Relaxed surfaces of SnGeO4 (Cmmm)

Miller indices refer to the conventional cell with roughly a = 6.4 Å, b = 6.5 Å, c = 3.0 Å. A slab's termination, or an adsorbate's site, needn't be the most stable one. Unless it was free, the lattice is the bulk crystal's, which may come from another functional.

A (110) slab (6 Ge, 24 O and 6 Sn atoms), relaxed in r2SCAN with the first 12 atoms held:
36
Lattice="3.0432 0 0 0 9.1735 0 0 0 27.5419" pbc="T T F"
O 0 3.108 11.726
O 0 7.695 11.726
Ge 1.522 2.252 12.567
Ge 1.522 6.839 12.567
O 0 1.396 13.408
O 0 5.983 13.408
O 1.522 3.566 13.904
O 1.522 8.152 13.904
Sn 0 4.505 14.86
Sn 0 9.091 14.86
O 1.522 0.857 15.816
O 1.522 5.444 15.816
O 2.465 2.891 7.035
O 0.578 7.477 7.035
Ge 0.962 2.499 7.908
Ge 2.082 7.086 7.908
O 0.325 1.035 8.565
O 2.717 5.621 8.565
O 1.283 3.475 9.397
O 1.761 8.062 9.397
Sn 2.872 4.578 10.256
Sn 0.171 9.165 10.256
O 1.645 0.942 11.207
O 1.398 5.529 11.206
O 3.043 3.036 16.331
O 0 7.623 16.332
Ge 1.521 2.166 17.159
Ge 1.522 6.752 17.16
O 0 1.264 17.96
O 3.043 5.85 17.963
O 1.521 3.35 18.584
O 1.521 7.937 18.585
Sn 3.043 4.477 19.459
Sn 0 9.067 19.458
O 1.521 0.468 20.557
O 1.521 5.046 20.56

A (100) slab (5 Ge, 20 O and 5 Sn atoms), relaxed in r2SCAN:
30
Lattice="3.0432 0 0 0 6.4284 0 0 0 29.7688" pbc="T T F"
O 0 0 7.08
Ge 1.522 0 8.111
O 1.522 1.942 8.145
O 1.522 4.487 8.145
Sn 0 3.214 8.464
O 0 0 9.503
O 0 3.214 10.451
Sn 0 0 11.552
O 1.522 1.356 11.623
O 1.522 5.072 11.623
Ge 1.522 3.214 11.677
O 0 3.214 12.831
O 0 0 13.67
Ge 1.522 0 14.884
O 1.522 1.88 14.884
Sn 0 3.214 14.884
O 1.522 4.548 14.884
O 0 0 16.099
O 0 3.214 16.938
O 1.522 1.356 18.145
Ge 1.522 3.214 18.092
O 1.522 5.072 18.145
Sn 0 0 18.217
O 0 3.214 19.318
O 0 0 20.266
Sn 0 3.214 21.305
O 1.522 1.942 21.624
O 1.522 4.487 21.624
Ge 1.522 0 21.658
O 0 0 22.688

A (010) slab (5 Ge, 20 O and 5 Sn atoms), relaxed in r2SCAN:
30
Lattice="3.0432 0 0 0 6.5444 0 0 0 29.8167" pbc="T T F"
O 1.522 0 7.092
Sn 0 0 8.305
O 0 2.122 8.352
O 0 4.422 8.352
Ge 1.522 3.272 8.599
O 1.522 0 9.786
O 1.522 3.272 10.387
Ge 1.522 0 11.633
O 0 1.215 11.686
Sn 0 3.272 11.749
O 0 5.329 11.686
O 1.522 3.272 13.052
O 1.522 0 13.552
Sn 0 0 14.908
O 0 2.077 14.908
Ge 1.522 3.272 14.908
O 0 4.468 14.908
O 1.522 0 16.264
O 1.522 3.272 16.765
O 0 1.215 18.131
Sn 0 3.272 18.067
O 0 5.329 18.131
Ge 1.522 0 18.183
O 1.522 3.272 19.429
O 1.522 0 20.031
Ge 1.522 3.272 21.218
Sn 0 0 21.512
O 0 2.122 21.465
O 0 4.422 21.465
O 1.522 0 22.725

A (331) slab (8 Ge, 32 O and 8 Sn atoms), relaxed in r2SCAN:
48
Lattice="4.5867 0 0 -0.082 10.2168 0 0 0 24.1845" pbc="T T F"
O 0.486 9.086 6.924
O 3.255 1.198 7.149
O 3.375 5.787 7.225
O 1.546 4.045 7.259
Sn 4.386 7.366 7.536
Ge 2.335 2.541 7.709
Sn 4.453 0.047 8.413
O 1.004 1.733 8.604
Ge 2.293 5.157 8.611
O 1.325 6.809 8.669
O 3.346 8.522 8.79
O 3.279 3.515 8.893
O 1.028 4.479 9.91
O 1.264 9.561 9.924
O 3.178 6.174 10.031
O 3.56 0.942 10.081
Sn 0.045 2.677 10.15
Ge 2.192 7.886 10.075
Ge 2.285 0.318 11.319
O 0.959 7.224 11.29
O 1.463 2.05 11.415
Sn 0.023 5.435 11.375
O 3.089 8.839 11.451
O 3.663 3.662 11.628
O 0.924 9.935 12.557
O 1.498 4.758 12.733
O 3.206 1.33 12.769
Sn -0.023 8.162 12.81
Ge 2.383 3.063 12.866
O 3.628 6.373 12.894
Sn 0.037 0.703 14.035
O 1.109 2.438 14.104
Ge 2.395 5.711 14.11
O 1.409 7.423 14.154
O 3.323 4.036 14.261
O 3.559 9.118 14.275
O 1.307 10.082 15.292
O 1.241 5.075 15.394
O 3.262 6.788 15.516
O 3.665 1.647 15.581
Ge 2.294 8.44 15.574
Sn 0.216 3.333 15.771
Ge 2.334 0.839 16.475
Sn 0.2 6.231 16.648
O 3.041 9.552 16.926
O 1.414 2.182 17.035
O 1.211 7.811 16.96
O 4.101 4.511 17.26
